Relaxed structures: In0.6875Al0.3125As/Al0.1875Ga0.8125As on In0.75Ga0.25P(001)

Each layer is strained to the substrate's lattice, and an alloy is one quasirandom cell.

Bulk Al0.1875Ga0.8125As, strained in its (001) plane (Al0.1875Ga0.8125As), relaxed in r2SCAN+rVV10:
{"group": "Pmm2", "cell": {"a": 8.164, "b": 8.164, "c": 11.083}, "sites": [["Al", "1c", 0.5, 0, 0.0625], ["Al", "1c", 0.5, 0, 0.5622], ["Al", "1d", 0.5, 0.5, 0.5622], ["As", "2e", 0.2499, 0, 0.1872], ["As", "2e", 0.2501, 0, 0.6873], ["As", "2f", 0.2498, 0.5, 0.1874], ["As", "2f", 0.25, 0.5, 0.6872], ["As", "2g", 0, 0.25, 0.9377], ["As", "2g", 0, 0.2501, 0.4377], ["As", "2h", 0.5, 0.2499, 0.9377], ["As", "2h", 0.5, 0.25, 0.4378], ["Ga", "1a", 0, 0, 0.0626], ["Ga", "1a", 0, 0, 0.5626], ["Ga", "1b", 0, 0.5, 0.0625], ["Ga", "1b", 0, 0.5, 0.5627], ["Ga", "1d", 0.5, 0.5, 0.0624], ["Ga", "4i", 0.2497, 0.2502, 0.8125], ["Ga", "4i", 0.2499, 0.2499, 0.3125]]}

A superlattice of the two layers (10 Al, 48 As, 20 Ga and 18 In atoms), relaxed in r2SCAN:
96
Lattice="8.1642 0 0 0 8.1642 0 0 0 35.0378" pbc="T T T"
In 4.077 4.078 0.749
In 0.005 0.005 0.817
Al 4.077 0.004 0.766
In 0.007 4.078 0.755
As 2.165 0.005 2.288
As 6 0.016 2.268
As 2.044 4.08 2.344
As 6.122 4.067 2.322
In 2.084 2.037 3.928
In 6.082 2.037 3.92
In 2.086 6.13 3.916
In 6.085 6.129 3.867
As 8.145 6.138 5.425
As 8.161 2.031 5.468
As 4.111 6.021 5.547
As 4.087 2.143 5.591
Al 4.104 4.102 7.047
In 8.136 4.103 7.045
In 4.108 8.147 7.037
In 8.133 8.148 7.045
As 2.149 4.186 8.505
As 6.008 4.084 8.603
As 2.042 8.064 8.581
As 6.116 0.003 8.681
In 2.081 2.056 10.013
Al 6.084 2.052 10.018
Al 2.077 6.114 10.01
Al 6.088 6.116 10.014
As 0.002 6.096 11.319
As 8.064 2.067 11.417
As 4.082 6.214 11.449
As 4.185 1.95 11.548
In 8.147 8.137 12.948
In 4.101 4.108 13.002
In 8.145 4.111 12.996
Al 4.1 8.14 12.984
As 2.131 8.158 14.434
As 6.032 8.136 14.475
As 2.038 4.084 14.561
As 6.126 4.102 14.605
In 2.055 2.005 16.098
In 6.11 2.003 16.11
In 2.057 6.155 16.107
In 6.111 6.156 16.157
As 0.004 2.015 17.706
As 4.079 2.029 17.733
As 0.015 6.147 17.725
As 4.07 6.134 17.754
Al 0.005 0.003 19.1
Ga 4.078 0.004 19.118
Ga 0.004 4.077 19.061
Ga 4.078 4.077 19.095
As 2.037 0.003 20.487
As 6.128 0.001 20.477
As 2.035 4.077 20.469
As 6.13 4.079 20.46
Ga 6.125 6.12 21.849
Ga 2.039 2.043 21.862
Ga 6.125 2.043 21.854
Ga 2.04 6.12 21.854
As 4.084 2.044 23.236
As 8.162 2.042 23.244
As 4.083 6.119 23.232
As 8.163 6.121 23.24
Al -0.001 4.082 24.61
Ga 4.083 4.082 24.615
Al -0.001 8.163 24.611
Ga 4.083 8.163 24.616
As 2.04 4.082 25.984
As 6.125 4.082 25.986
As 2.038 8.163 25.992
As 6.127 8.163 25.994
Ga 2.041 2.047 27.372
Ga 6.123 2.047 27.373
Ga 2.042 6.117 27.372
Ga 6.123 6.117 27.373
As 4.082 2.045 28.747
As 4.082 6.118 28.746
As 0 2.051 28.76
As 0 6.113 28.76
Ga 4.083 4.082 30.129
Al -0.001 8.163 30.116
Ga 4.083 8.163 30.113
Ga -0.001 4.082 30.163
As 2.061 4.083 31.532
As 6.103 4.083 31.535
As 2.043 8.162 31.48
As 6.121 8.163 31.483
Ga 2.06 2.017 32.885
Ga 6.104 2.018 32.891
Ga 2.06 6.146 32.892
Ga 6.104 6.146 32.895
As 0.004 2.023 34.218
As 0.002 6.141 34.227
As 4.078 1.941 34.296
As 4.08 6.223 34.305
